Relaxed point defects in SrBaSi3Ge (Pnma)

Each is one defect in a periodic cell, named by the atoms that it adds and removes. Nearby atoms may have rearranged, and its site needn't be the most stable one. Unless it was free, the lattice is the bulk crystal's, which may come from another functional.

Ba in place of one Ge atom (Ba9Ge7Si24Sr8, charge +1, atomic moments summing to 0.3 μB), loosely relaxed in r2SCAN:
48
Lattice="8.77 -6.6631 0 8.77 6.6631 0 0 0 11.3987" pbc="T T T"
Ge 7.125 -1.71 0.476
Ge 7.12 5.05 0.477
Si 3.69 1.661 0.907
Si 12.469 1.662 1.033
Ba 7.071 -4.994 1.109
Ba 7.326 1.667 1.064
Si 10.585 -3.794 1.676
Si 1.813 0.463 1.681
Si 10.524 0.481 1.768
Si 10.524 2.851 1.766
Sr 13.015 -1.749 2.24
Sr 4.245 -1.579 2.238
Sr 8.696 -1.761 3.467
Sr 8.698 5.101 3.465
Si 5.982 -3.785 3.967
Si 14.756 0.458 3.962
Si 6.209 0.465 4.055
Si 6.214 2.87 4.061
Si 7.977 -4.994 4.431
Ba 3.035 1.663 4.591
Ba 11.609 1.662 4.733
Si 8.154 1.659 4.758
Ge 11.418 -1.735 5.311
Ge 2.647 -1.595 5.308
Ge 14.751 1.666 6.07
Ge 6.117 1.665 6.198
Si 9.372 -1.661 6.733
Si 9.37 4.991 6.73
Ba 5.764 -1.659 6.772
Ba 14.534 -1.663 6.774
Sr 8.741 -4.999 7.311
Si 11.337 -0.506 7.444
Si 11.337 3.837 7.439
Si 11.302 -2.891 7.517
Si 2.527 -0.442 7.516
Sr 8.87 1.665 7.982
Sr 4.764 1.662 9.167
Sr 13.261 1.665 9.186
Si 7.167 -2.899 9.68
Si 7.048 -0.529 9.733
Si 15.935 -0.43 9.678
Si 7.046 3.863 9.738
Ba 9.853 -5.006 10.259
Si 5.131 -1.818 10.411
Si 13.896 -1.507 10.408
Ba 10.311 -1.504 10.506
Ba 10.312 4.837 10.509
Ge 10.447 1.666 11.009

Ba in place of one Si atom (Ba9Ge8Si23Sr8, charge +2, atomic moments summing to 0.7 μB), relaxed in r2SCAN:
48
Lattice="8.77 -6.6631 0 8.77 6.6631 0 0 0 11.3987" pbc="T T T"
Ge 6.934 -1.503 0.575
Ge 6.94 4.83 0.574
Ba 4.738 1.684 0.758
Si 12.718 1.668 0.953
Ba 7.32 -4.999 1.08
Ba 7.978 1.657 1.177
Si 10.571 -3.822 1.66
Si 1.81 0.491 1.658
Si 10.796 0.477 1.671
Si 10.793 2.857 1.668
Sr 4.279 -1.814 2.415
Sr 13.052 -1.503 2.419
Sr 8.689 -1.678 3.46
Sr 8.692 5.014 3.459
Si 6.109 0.472 3.888
Si 6.112 2.871 3.893
Si 6.204 -3.805 4.085
Si 14.971 0.48 4.08
Si 8.074 1.666 4.609
Si 8.167 -5 4.733
Ba 2.845 1.659 4.705
Ba 11.725 1.663 4.732
Ge 2.609 -1.698 5.259
Ge 11.376 -1.633 5.259
Ge 6.066 1.668 6.03
Ge 14.929 1.665 6.22
Si 9.347 -1.557 6.695
Si 9.349 4.89 6.695
Ba 5.776 -1.656 6.754
Ba 14.547 -1.668 6.753
Si 11.247 -2.83 7.384
Si 2.48 -0.508 7.39
Si 11.354 -0.458 7.427
Si 11.354 3.783 7.423
Sr 8.815 1.664 7.932
Sr 8.807 -5.001 8.024
Sr 4.37 1.661 8.712
Sr 13.307 1.661 9.115
Si 6.821 -2.715 9.841
Si 15.604 -0.619 9.839
Si 6.892 -0.32 9.804
Si 6.889 3.651 9.802
Ba 10.135 -1.658 10.397
Ba 10.141 4.992 10.401
Si 13.668 -1.843 10.506
Si 4.895 -1.473 10.512
Ge 10.432 -4.998 10.942
Ge 10.72 1.665 10.901

Ba in place of one Si atom (Ba9Ge8Si23Sr8, charge +4), loosely relaxed in r2SCAN:
48
Lattice="8.77 -6.6631 0 8.77 6.6631 0 0 0 11.3987" pbc="T T T"
Ge 6.92 -1.499 0.58
Ge 6.917 4.82 0.577
Ba 4.802 1.666 0.71
Si 12.673 1.666 0.901
Ba 7.113 -5.002 1.04
Ba 7.977 1.655 1.187
Si 1.772 0.502 1.649
Si 10.774 0.47 1.643
Si 10.77 2.855 1.642
Si 10.537 -3.85 1.655
Sr 4.274 -1.852 2.424
Sr 13.045 -1.479 2.428
Sr 8.676 -1.608 3.487
Sr 8.679 4.932 3.481
Si 6.064 0.47 3.854
Si 6.067 2.864 3.859
Si 6.221 -3.806 4.033
Si 14.987 0.471 4.029
Si 8.221 -5.005 4.559
Si 8.042 1.662 4.576
Ba 2.861 1.656 4.747
Ba 11.676 1.657 4.701
Ge 2.612 -1.693 5.262
Ge 11.379 -1.645 5.263
Ge 6.058 1.663 5.996
Ge 15 1.663 6.15
Ba 5.792 -1.651 6.729
Ba 14.561 -1.679 6.727
Si 9.361 -1.565 6.709
Si 9.362 4.893 6.707
Si 11.276 -2.818 7.407
Si 2.51 -0.527 7.412
Si 11.369 -0.447 7.417
Si 11.368 3.764 7.412
Sr 8.804 1.66 7.912
Sr 8.821 -5.006 7.957
Sr 4.423 1.659 8.64
Sr 13.284 1.659 9.083
Si 6.79 -2.698 9.828
Si 15.562 -0.641 9.827
Si 6.853 -0.296 9.815
Si 6.852 3.619 9.813
Ba 10.085 -1.621 10.354
Ba 10.089 4.945 10.356
Si 13.633 -1.857 10.495
Si 4.868 -1.479 10.516
Ge 10.683 1.661 10.871
Ge 10.196 -5.001 10.991

Ba in place of one Si atom (Ba9Ge8Si23Sr8, charge +3, atomic moments summing to 0.4 μB), loosely relaxed in r2SCAN:
48
Lattice="8.77 -6.6631 0 8.77 6.6631 0 0 0 11.3987" pbc="T T T"
Ge 6.93 -1.506 0.575
Ge 6.931 4.829 0.572
Ba 4.78 1.673 0.681
Si 12.687 1.663 0.912
Ba 7.211 -5 1.028
Ba 7.974 1.656 1.184
Si 1.779 0.527 1.65
Si 10.778 0.472 1.648
Si 10.776 2.854 1.646
Si 10.549 -3.865 1.653
Sr 4.277 -1.844 2.423
Sr 13.047 -1.489 2.425
Sr 8.671 -1.641 3.477
Sr 8.672 4.965 3.477
Si 6.071 0.472 3.859
Si 6.074 2.862 3.865
Si 6.207 -3.813 4.05
Si 14.97 0.479 4.044
Si 8.043 1.661 4.591
Si 8.177 -5.007 4.685
Ba 2.833 1.656 4.723
Ba 11.708 1.656 4.713
Ge 11.368 -1.636 5.249
Ge 2.599 -1.707 5.251
Ge 6.044 1.662 6.006
Ge 14.942 1.661 6.187
Ba 5.775 -1.654 6.727
Ba 14.544 -1.677 6.724
Si 9.343 -1.555 6.695
Si 9.345 4.883 6.698
Si 11.245 -2.826 7.378
Si 2.482 -0.521 7.385
Si 11.352 -0.454 7.412
Si 11.35 3.769 7.409
Sr 8.799 1.659 7.91
Sr 8.799 -5.006 7.984
Sr 4.365 1.66 8.661
Sr 13.278 1.658 9.079
Si 6.791 -2.71 9.828
Si 15.569 -0.633 9.824
Si 6.856 -0.31 9.806
Si 6.858 3.629 9.807
Ba 10.107 -1.638 10.354
Ba 10.11 4.965 10.358
Si 13.645 -1.848 10.502
Si 4.874 -1.485 10.519
Ge 10.381 -5.003 10.9
Ge 10.689 1.661 10.877

Ba in place of one Si atom (Ba9Ge8Si23Sr8, charge +1, atomic moments summing to 0.3 μB), loosely relaxed in r2SCAN:
48
Lattice="8.77 -6.6631 0 8.77 6.6631 0 0 0 11.3987" pbc="T T T"
Ge 6.939 -1.524 0.566
Ge 6.944 4.849 0.566
Ba 4.719 1.696 0.73
Ba 7.414 -4.999 1.048
Si 12.724 1.668 0.958
Ba 7.945 1.655 1.159
Si 10.582 -3.838 1.685
Si 1.822 0.509 1.679
Si 10.793 0.479 1.675
Si 10.79 2.856 1.671
Sr 4.275 -1.794 2.403
Sr 13.049 -1.521 2.409
Sr 8.691 -1.705 3.444
Sr 8.693 5.037 3.443
Si 6.11 0.475 3.884
Si 6.112 2.867 3.889
Si 6.198 -3.808 4.094
Si 14.966 0.485 4.088
Si 8.074 1.666 4.616
Ba 2.825 1.661 4.675
Ba 11.73 1.663 4.737
Si 8.153 -4.998 4.778
Ge 2.606 -1.708 5.254
Ge 11.374 -1.624 5.253
Ge 6.057 1.666 6.035
Ge 14.905 1.665 6.243
Si 9.344 -1.555 6.688
Si 9.345 4.887 6.689
Ba 5.769 -1.651 6.761
Ba 14.54 -1.672 6.758
Si 11.242 -2.836 7.371
Si 2.473 -0.503 7.377
Si 11.347 -0.461 7.432
Si 11.345 3.784 7.429
Sr 8.805 1.662 7.934
Sr 8.797 -5.001 8.081
Sr 4.354 1.658 8.76
Sr 13.304 1.661 9.118
Si 6.823 -2.735 9.835
Si 15.604 -0.6 9.832
Si 6.895 -0.337 9.797
Si 6.892 3.667 9.795
Ba 10.151 -1.711 10.412
Ba 10.153 5.046 10.415
Si 13.671 -1.831 10.498
Si 4.896 -1.485 10.502
Ge 10.486 -5.002 10.898
Ge 10.721 1.665 10.906

Sr in place of one Ge atom (Ba8Ge7Si24Sr9, charge +2, atomic moments summing to 0.7 μB), relaxed in r2SCAN:
48
Lattice="8.77 -6.6631 0 8.77 6.6631 0 0 0 11.3987" pbc="T T T"
Ge 7.179 -1.706 0.503
Ge 7.174 5.048 0.501
Si 3.662 1.665 0.764
Si 12.472 1.662 1.042
Ba 7.023 -4.993 1.105
Ba 7.354 1.668 1.062
Si 10.558 -3.83 1.653
Si 1.788 0.5 1.653
Si 10.53 0.481 1.782
Si 10.53 2.85 1.78
Sr 13.046 -1.719 2.224
Sr 4.275 -1.607 2.221
Sr 8.674 -1.735 3.504
Sr 8.674 5.075 3.502
Si 5.976 -3.786 3.978
Si 6.196 0.466 4.05
Si 14.749 0.459 3.974
Si 6.2 2.869 4.055
Si 7.974 -4.994 4.43
Ba 3.055 1.663 4.633
Si 8.147 1.661 4.741
Ba 11.613 1.663 4.739
Ge 11.42 -1.763 5.328
Ge 2.647 -1.563 5.329
Ge 14.759 1.666 6.078
Ge 6.123 1.664 6.192
Ba 5.776 -1.67 6.791
Si 9.373 -1.67 6.752
Ba 14.545 -1.653 6.794
Si 9.371 5 6.754
Sr 8.748 -5 7.309
Si 11.345 -0.521 7.446
Si 11.346 3.852 7.444
Si 11.292 -2.905 7.55
Si 2.52 -0.427 7.555
Sr 8.882 1.664 7.977
Sr 4.797 1.66 9.139
Sr 13.27 1.667 9.193
Si 7.303 -2.923 9.721
Si 7.102 -0.556 9.745
Si 16.07 -0.402 9.719
Si 7.098 3.892 9.748
Sr 9.926 -4.999 10.219
Si 5.22 -1.909 10.411
Si 13.984 -1.414 10.409
Ba 10.384 -1.485 10.512
Ba 10.385 4.819 10.514
Ge 10.451 1.665 11.02

Sr in place of one Ge atom (Ba8Ge7Si24Sr9, charge +4), relaxed in r2SCAN:
48
Lattice="8.77 -6.6631 0 8.77 6.6631 0 0 0 11.3987" pbc="T T T"
Ge 7.236 -1.715 0.503
Ge 7.229 5.054 0.506
Si 3.738 1.663 1.021
Ba 7.377 1.666 1.032
Si 12.433 1.662 1.027
Ba 6.936 -4.992 1.085
Si 10.547 -3.85 1.699
Si 1.782 0.521 1.709
Si 10.49 0.483 1.763
Si 10.493 2.85 1.763
Sr 4.282 -1.681 2.204
Sr 13.051 -1.649 2.206
Sr 8.61 -1.706 3.525
Sr 8.61 5.048 3.527
Si 5.943 -3.785 3.978
Si 6.095 0.447 4.012
Si 14.712 0.456 3.972
Si 6.097 2.888 4.02
Si 7.937 -4.999 4.393
Si 8.058 1.665 4.624
Ba 11.574 1.664 4.721
Ba 2.986 1.665 4.777
Ge 11.4 -1.784 5.326
Ge 2.629 -1.543 5.33
Ge 6.031 1.662 6.131
Ge 14.717 1.662 6.067
Ba 5.747 -1.683 6.788
Si 9.341 -1.702 6.756
Ba 14.511 -1.644 6.793
Si 9.341 5.021 6.761
Sr 8.693 -5.006 7.265
Si 11.31 -0.519 7.422
Si 11.311 3.848 7.425
Si 11.265 -2.905 7.572
Si 2.496 -0.429 7.576
Sr 8.842 1.663 7.91
Sr 4.869 1.655 9.144
Sr 13.247 1.668 9.168
Si 7.353 -2.937 9.711
Si 7.138 -0.579 9.74
Si 16.118 -0.39 9.712
Si 7.132 3.914 9.744
Sr 9.919 -4.993 10.124
Si 5.268 -1.964 10.426
Si 14.032 -1.36 10.429
Ba 10.426 -1.445 10.488
Ba 10.424 4.793 10.493
Ge 10.422 1.669 10.998

Sr in place of one Ge atom (Ba8Ge7Si24Sr9, charge -2), loosely relaxed in r2SCAN:
48
Lattice="8.77 -6.6631 0 8.77 6.6631 0 0 0 11.3987" pbc="T T T"
Ge 7.113 -1.699 0.491
Ge 7.101 5.034 0.492
Si 3.557 1.653 0.755
Si 12.479 1.66 0.997
Ba 7.296 1.667 1.061
Ba 7.121 -4.995 1.153
Si 10.478 -3.804 1.699
Si 1.695 0.481 1.707
Si 10.534 0.482 1.743
Si 10.545 2.856 1.748
Sr 13 -1.804 2.25
Sr 4.236 -1.522 2.265
Sr 8.732 5.077 3.446
Sr 8.727 -1.747 3.45
Si 6.024 -3.787 4.001
Si 14.788 0.467 3.993
Si 6.241 0.469 4.071
Si 6.24 2.87 4.079
Si 8.02 -5 4.494
Ba 3.03 1.651 4.567
Ba 11.631 1.657 4.727
Si 8.178 1.664 4.797
Ge 11.448 -1.683 5.258
Ge 2.676 -1.641 5.256
Ge 14.76 1.668 6.111
Ge 6.152 1.666 6.229
Si 9.395 -1.644 6.688
Si 9.392 5.001 6.68
Ba 5.745 -1.659 6.8
Ba 14.529 -1.661 6.797
Sr 8.785 -4.996 7.398
Si 11.342 3.859 7.445
Si 11.262 -2.971 7.453
Si 11.365 -0.537 7.456
Si 2.49 -0.37 7.485
Sr 8.886 1.665 8.024
Sr 4.593 1.665 9.141
Sr 13.284 1.661 9.155
Si 7.235 -2.929 9.707
Si 7.056 -0.518 9.742
Si 16.004 -0.402 9.706
Si 7.071 3.849 9.747
Sr 9.708 -4.999 10.412
Si 5.152 -1.842 10.368
Si 13.921 -1.498 10.353
Ba 10.361 -1.549 10.481
Ba 10.368 4.897 10.512
Ge 10.454 1.662 10.972

Sr in place of one Ge atom (Ba8Ge7Si24Sr9, charge +3, atomic moments summing to 0.3 μB), relaxed in r2SCAN:
48
Lattice="8.77 -6.6631 0 8.77 6.6631 0 0 0 11.3987" pbc="T T T"
Ge 7.188 -1.715 0.493
Ge 7.184 5.052 0.498
Si 3.801 1.663 1.049
Ba 7.377 1.667 1.042
Si 12.442 1.662 1.042
Ba 6.962 -4.995 1.109
Si 10.635 -3.809 1.609
Si 1.864 0.482 1.617
Si 10.5 0.48 1.773
Si 10.5 2.852 1.772
Sr 4.276 -1.665 2.222
Sr 13.046 -1.664 2.226
Sr 8.643 -1.725 3.506
Sr 8.644 5.064 3.506
Si 5.959 -3.786 3.987
Si 6.126 0.449 4.018
Si 14.73 0.455 3.982
Si 6.129 2.885 4.025
Si 7.955 -4.999 4.412
Ba 2.986 1.662 4.687
Si 8.08 1.663 4.654
Ba 11.589 1.662 4.732
Ge 11.4 -1.776 5.327
Ge 2.628 -1.555 5.328
Ge 6.039 1.663 6.141
Ge 14.75 1.663 6.079
Ba 5.747 -1.672 6.786
Si 9.347 -1.678 6.755
Ba 14.515 -1.654 6.79
Si 9.346 5.008 6.758
Sr 8.737 -5 7.292
Si 11.319 -0.512 7.426
Si 11.32 3.843 7.426
Si 11.272 -2.898 7.562
Si 2.502 -0.433 7.564
Sr 8.839 1.665 7.921
Sr 4.824 1.66 9.144
Sr 13.248 1.667 9.18
Si 7.297 -2.933 9.707
Si 7.092 -0.568 9.735
Si 16.067 -0.396 9.71
Si 7.089 3.902 9.742
Sr 9.845 -4.998 10.236
Si 5.218 -1.935 10.417
Si 13.985 -1.386 10.42
Ba 10.363 -1.449 10.47
Ba 10.363 4.788 10.472
Ge 10.431 1.668 11.013

Sr in place of one Ge atom (Ba8Ge7Si24Sr9, charge +1, atomic moments summing to 0.3 μB), loosely relaxed in r2SCAN:
48
Lattice="8.77 -6.6631 0 8.77 6.6631 0 0 0 11.3987" pbc="T T T"
Ge 7.148 -1.708 0.488
Ge 7.146 5.047 0.491
Si 3.668 1.659 0.812
Si 12.483 1.662 1.046
Ba 7.095 -4.995 1.124
Ba 7.337 1.666 1.061
Si 10.574 -3.788 1.617
Si 1.803 0.458 1.62
Si 10.54 0.482 1.789
Si 10.54 2.851 1.788
Sr 13.03 -1.745 2.237
Sr 4.261 -1.584 2.234
Sr 8.716 -1.767 3.471
Sr 8.716 5.105 3.471
Si 5.999 -3.786 3.986
Si 14.771 0.458 3.982
Si 6.223 0.464 4.051
Si 6.228 2.871 4.057
Si 7.994 -4.995 4.455
Ba 3.042 1.665 4.532
Si 8.165 1.659 4.759
Ba 11.627 1.662 4.751
Ge 11.43 -1.751 5.323
Ge 2.657 -1.575 5.321
Ge 14.779 1.665 6.092
Ge 6.122 1.665 6.191
Si 9.382 -1.654 6.74
Si 9.38 4.989 6.74
Ba 5.78 -1.661 6.783
Ba 14.549 -1.661 6.787
Sr 8.772 -4.999 7.345
Si 11.352 3.848 7.449
Si 11.299 -2.899 7.54
Si 11.352 -0.515 7.453
Si 2.525 -0.431 7.542
Sr 8.879 1.666 7.989
Sr 4.769 1.662 9.148
Sr 13.277 1.668 9.197
Si 7.253 -2.919 9.707
Si 7.074 -0.548 9.735
Si 16.025 -0.408 9.708
Si 7.072 3.883 9.741
Sr 9.867 -4.999 10.311
Si 5.181 -1.877 10.405
Si 13.949 -1.443 10.405
Ba 10.345 -1.506 10.519
Ba 10.348 4.842 10.522
Ge 10.457 1.666 11.026

Sr in place of one Ge atom (Ba8Ge7Si24Sr9, charge -1, atomic moments summing to 0.3 μB), loosely relaxed in r2SCAN:
48
Lattice="8.77 -6.6631 0 8.77 6.6631 0 0 0 11.3987" pbc="T T T"
Ge 7.126 -1.707 0.485
Ge 7.117 5.042 0.486
Si 3.565 1.652 0.727
Si 12.479 1.66 1.006
Ba 7.297 1.666 1.063
Ba 7.111 -4.997 1.153
Si 10.489 -3.806 1.692
Si 1.709 0.478 1.696
Si 10.538 0.48 1.752
Si 10.541 2.852 1.753
Sr 13.003 -1.801 2.244
Sr 4.236 -1.525 2.247
Sr 8.724 -1.763 3.449
Sr 8.724 5.097 3.448
Si 6.01 -3.787 3.997
Si 14.78 0.462 3.993
Si 6.236 0.468 4.068
Si 6.238 2.869 4.073
Si 8.008 -4.996 4.488
Ba 3.033 1.662 4.55
Ba 11.624 1.663 4.731
Si 8.176 1.661 4.787
Ge 11.436 -1.694 5.273
Ge 2.665 -1.629 5.274
Ge 14.763 1.668 6.108
Ge 6.144 1.666 6.216
Si 9.387 -1.648 6.698
Si 9.386 4.989 6.696
Ba 5.757 -1.657 6.793
Ba 14.532 -1.663 6.795
Sr 8.783 -4.998 7.384
Si 11.345 3.855 7.45
Si 11.277 -2.941 7.468
Si 11.352 -0.529 7.456
Si 2.504 -0.397 7.486
Sr 8.887 1.665 8.013
Sr 4.636 1.663 9.145
Sr 13.279 1.665 9.167
Si 7.221 -2.918 9.697
Si 7.055 -0.522 9.741
Si 15.991 -0.411 9.696
Si 7.06 3.856 9.744
Sr 9.724 -5 10.403
Si 5.153 -1.837 10.387
Si 13.921 -1.491 10.378
Ba 10.362 -1.56 10.503
Ba 10.365 4.898 10.518
Ge 10.45 1.663 10.986

Sr in place of one Si atom (Ba8Ge8Si23Sr9, charge +2, atomic moments summing to 0.7 μB), relaxed in r2SCAN:
48
Lattice="8.77 -6.6631 0 8.77 6.6631 0 0 0 11.3987" pbc="T T T"
Ge 6.944 -1.513 0.563
Ge 6.94 4.812 0.566
Sr 4.644 1.708 0.825
Si 12.686 1.669 0.951
Ba 7.328 -5.007 1.057
Ba 7.904 1.644 1.105
Si 10.597 -3.822 1.644
Si 1.846 0.488 1.64
Si 10.747 2.854 1.648
Si 10.752 0.477 1.65
Sr 4.269 -1.827 2.386
Sr 13.041 -1.489 2.397
Sr 8.68 -1.675 3.442
Sr 8.684 5.002 3.439
Si 6.087 0.467 3.839
Si 6.087 2.871 3.848
Si 6.199 -3.809 4.066
Si 14.969 0.476 4.06
Si 8.05 1.664 4.558
Si 8.161 -5.002 4.72
Ba 2.835 1.656 4.69
Ba 11.717 1.659 4.707
Ge 2.599 -1.703 5.24
Ge 11.369 -1.638 5.238
Ge 6.039 1.661 5.984
Ge 14.92 1.66 6.203
Ba 5.767 -1.662 6.733
Ba 14.538 -1.673 6.729
Si 9.341 -1.571 6.678
Si 9.34 4.892 6.679
Si 11.248 -2.835 7.366
Si 2.477 -0.513 7.373
Si 11.344 -0.462 7.405
Si 11.342 3.777 7.402
Sr 8.806 1.657 7.886
Sr 8.802 -5.005 8.009
Sr 4.379 1.655 8.721
Sr 13.285 1.655 9.097
Si 6.772 -2.707 9.832
Si 15.545 -0.649 9.835
Si 6.913 -0.32 9.788
Si 6.903 3.627 9.791
Ba 10.128 -1.668 10.376
Ba 10.133 4.994 10.381
Si 13.652 -1.943 10.525
Si 4.888 -1.391 10.532
Ge 10.491 -4.999 10.921
Ge 10.698 1.662 10.883

Sr in place of one Si atom (Ba8Ge8Si23Sr9, charge +4), loosely relaxed in r2SCAN:
48
Lattice="8.77 -6.6631 0 8.77 6.6631 0 0 0 11.3987" pbc="T T T"
Ge 6.939 -1.491 0.588
Ge 6.917 4.78 0.596
Sr 4.771 1.705 0.784
Si 12.671 1.675 0.914
Ba 7.141 -5.004 1.028
Ba 7.95 1.638 1.152
Si 10.604 -3.845 1.638
Si 1.866 0.503 1.624
Si 10.763 0.476 1.636
Si 10.753 2.859 1.634
Sr 4.281 -1.858 2.415
Sr 13.048 -1.457 2.432
Sr 8.686 -1.603 3.485
Sr 8.691 4.928 3.476
Si 6.054 0.47 3.836
Si 6.056 2.869 3.845
Si 6.232 -3.804 4.028
Si 15.005 0.472 4.023
Si 8.232 -5.002 4.558
Si 8.028 1.665 4.557
Ba 2.865 1.658 4.742
Ba 11.678 1.659 4.692
Ge 2.618 -1.693 5.259
Ge 11.388 -1.646 5.259
Ge 6.042 1.661 5.982
Ge 15.009 1.664 6.144
Ba 14.567 -1.684 6.729
Ba 5.795 -1.647 6.73
Si 9.371 -1.558 6.705
Si 9.368 4.885 6.701
Si 11.285 -2.819 7.401
Si 2.511 -0.526 7.406
Si 11.38 -0.448 7.414
Si 11.375 3.766 7.409
Sr 8.833 -5.002 7.944
Sr 8.81 1.657 7.89
Sr 4.424 1.652 8.672
Sr 13.283 1.66 9.082
Si 6.731 -2.671 9.845
Si 6.888 -0.274 9.824
Si 6.877 3.582 9.827
Si 15.485 -0.686 9.856
Ba 10.091 -1.621 10.349
Ba 10.09 4.948 10.349
Si 13.617 -1.996 10.545
Si 4.865 -1.354 10.561
Ge 10.687 1.664 10.867
Ge 10.267 -5.001 10.976

Sr in place of one Si atom (Ba8Ge8Si23Sr9, charge +3, atomic moments summing to 0.4 μB), relaxed in r2SCAN:
48
Lattice="8.77 -6.6631 0 8.77 6.6631 0 0 0 11.3987" pbc="T T T"
Ge 6.951 -1.499 0.586
Ge 6.939 4.807 0.585
Sr 4.732 1.692 0.74
Si 12.683 1.668 0.923
Ba 7.236 -5.003 1.021
Ba 7.936 1.65 1.148
Si 10.611 -3.859 1.641
Si 1.845 0.53 1.633
Si 10.763 0.476 1.643
Si 10.759 2.856 1.641
Sr 4.284 -1.853 2.419
Sr 13.051 -1.475 2.423
Sr 8.68 -1.636 3.474
Sr 8.683 4.959 3.472
Si 6.065 0.471 3.832
Si 6.068 2.866 3.842
Si 6.219 -3.812 4.045
Si 14.984 0.479 4.04
Si 8.036 1.663 4.568
Si 8.187 -5.004 4.683
Ba 2.841 1.657 4.722
Ba 11.715 1.658 4.706
Ge 11.374 -1.637 5.248
Ge 2.606 -1.704 5.25
Ge 6.033 1.659 5.983
Ge 14.951 1.661 6.183
Ba 14.551 -1.683 6.721
Ba 5.782 -1.649 6.722
Si 9.351 -1.562 6.696
Si 9.352 4.886 6.697
Si 11.259 -2.827 7.379
Si 2.49 -0.52 7.386
Si 11.357 -0.454 7.408
Si 11.356 3.769 7.406
Sr 8.804 1.657 7.888
Sr 8.81 -5.004 7.978
Sr 4.382 1.656 8.685
Sr 13.273 1.657 9.077
Si 6.734 -2.682 9.846
Si 15.503 -0.669 9.845
Si 6.889 -0.286 9.82
Si 6.884 3.598 9.819
Ba 10.113 -1.638 10.351
Ba 10.113 4.966 10.355
Si 13.635 -1.973 10.547
Si 4.873 -1.367 10.571
Ge 10.451 -5.002 10.886
Ge 10.69 1.663 10.874

Sr in place of one Si atom (Ba8Ge8Si23Sr9, charge +1, atomic moments summing to 0.3 μB), loosely relaxed in r2SCAN:
48
Lattice="8.77 -6.6631 0 8.77 6.6631 0 0 0 11.3987" pbc="T T T"
Ge 6.953 -1.533 0.552
Ge 6.947 4.829 0.56
Sr 4.607 1.722 0.793
Ba 7.425 -5.006 1.019
Si 12.689 1.67 0.954
Ba 7.887 1.64 1.096
Si 10.601 -3.838 1.673
Si 1.85 0.507 1.662
Si 10.748 0.477 1.655
Si 10.742 2.854 1.653
Sr 4.263 -1.809 2.376
Sr 13.034 -1.503 2.391
Sr 8.685 -1.699 3.427
Sr 8.686 5.023 3.426
Si 6.093 0.47 3.833
Si 6.093 2.867 3.841
Si 6.191 -3.812 4.073
Si 14.964 0.481 4.067
Si 8.055 1.664 4.566
Ba 2.816 1.658 4.664
Ba 11.72 1.659 4.71
Si 8.147 -4.998 4.762
Ge 2.595 -1.71 5.236
Ge 11.367 -1.63 5.235
Ge 6.035 1.66 5.986
Ge 14.896 1.66 6.223
Ba 5.759 -1.653 6.734
Ba 14.53 -1.682 6.732
Si 9.338 -1.567 6.672
Si 9.335 4.888 6.674
Si 11.241 -2.839 7.355
Si 2.468 -0.509 7.362
Si 11.337 -0.464 7.412
Si 11.334 3.779 7.408
Sr 8.8 1.656 7.892
Sr 8.794 -5.004 8.062
Sr 4.359 1.651 8.75
Sr 13.276 1.657 9.105
Si 6.779 -2.723 9.824
Si 15.548 -0.637 9.828
Si 6.916 -0.334 9.781
Si 6.903 3.638 9.787
Ba 10.146 -1.717 10.394
Ba 10.15 5.041 10.397
Si 13.655 -1.93 10.522
Si 4.891 -1.405 10.524
Ge 10.542 -5.007 10.873
Ge 10.693 1.663 10.887

Ge in place of one Ba atom (Ba7Ge9Si24Sr8, charge +2), loosely relaxed in r2SCAN:
48
Lattice="8.77 -6.6631 0 8.77 6.6631 0 0 0 11.3987" pbc="T T T"
Ge 2.879 1.66 0.035
Ge 8.036 1.1 0.309
Ge 7.085 -1.639 0.52
Ge 7.076 4.898 0.458
Si 12.392 1.581 0.915
Ba 7.441 -5.051 1.063
Si 10.335 0.526 1.599
Si 10.492 2.887 1.56
Si 10.757 -3.796 1.991
Si 1.979 0.489 2.001
Sr 4.214 -1.757 2.215
Sr 13.014 -1.568 2.187
Si 4.127 1.668 2.164
Sr 8.591 4.911 3.407
Sr 8.587 -1.603 3.453
Si 5.873 0.418 3.798
Si 5.878 2.924 3.818
Si 6.09 -3.791 3.97
Si 14.848 0.468 3.978
Si 7.843 1.663 4.19
Ba 11.663 1.68 4.609
Si 8.015 -5 4.681
Ba 2.612 1.666 5.004
Ge 2.601 -1.709 5.24
Ge 11.367 -1.603 5.231
Ge 5.864 1.66 5.9
Ge 14.757 1.675 6.115
Ba 5.695 -1.677 6.722
Si 9.317 -1.619 6.652
Ba 14.493 -1.634 6.747
Si 9.324 4.963 6.655
Si 11.297 -2.751 7.415
Si 2.523 -0.556 7.427
Si 11.245 -0.384 7.389
Si 11.259 3.74 7.403
Sr 8.741 1.703 7.708
Sr 8.746 -5.009 7.875
Sr 4.705 1.706 9.062
Sr 13.265 1.657 9.121
Si 7.132 -0.48 9.722
Si 15.851 -0.42 9.734
Si 7.07 3.843 9.677
Si 7.158 -2.852 9.764
Ba 10.369 -1.744 10.434
Si 5.14 -1.617 10.412
Si 13.874 -1.608 10.363
Ba 10.238 5.119 10.432
Ge 10.431 1.717 10.767
